Relaxed crystal structures

Mg2CdTeSe2 (Cmc21), relaxed in r2SCAN+rVV10:
{"group": "Cmc2_1", "cell": {"a": 13.077, "b": 7.498, "c": 7.064}, "sites": [["Mg", "8b", 0.1778, 0.156, 0], ["Cd", "4a", 0, 0.3163, 0.4743], ["Te", "4a", 0, 0.3206, 0.8734], ["Se", "8b", 0.1733, 0.1613, 0.3641]]}

Cu2ZnSnTe2Se2 (C2), relaxed in r2SCAN+rVV10:
{"group": "C2", "cell": {"a": 8.367, "b": 11.72, "c": 5.895, "beta": 135.26}, "sites": [["Cu", "2a", 0, 0, 0], ["Sn", "2a", 0, 0.5076, 0], ["Cu", "2b", 0, 0.775, 0.5], ["Zn", "2b", 0, 0.2716, 0.5], ["Te", "4c", 0.2372, 0.1433, 0.0132], ["Se", "4c", 0.7636, 0.8822, 0.5213]]}

Cu2ZnSnTe2Se2 (P1), no spin, relaxed in r2SCAN+rVV10:
{"group": "P1", "cell": {"a": 5.878, "b": 5.878, "c": 7.186, "alpha": 66.17, "beta": 65.77, "gamma": 90.02}, "sites": [["Cu", "1a", 0, 0, 0], ["Sn", "1a", 0.5446, 0.4987, -0.0003], ["Cu", "1a", 0.7733, 0.2758, 0.5001], ["Zn", "1a", 0.275, 0.7248, 0.4997], ["Te", "1a", 0.1198, 0.1077, 0.2641], ["Se", "1a", 0.663, 0.631, 0.2583], ["Te", "1a", 0.3945, 0.9019, 0.7371], ["Se", "1a", 0.9142, 0.3603, 0.7401]]}
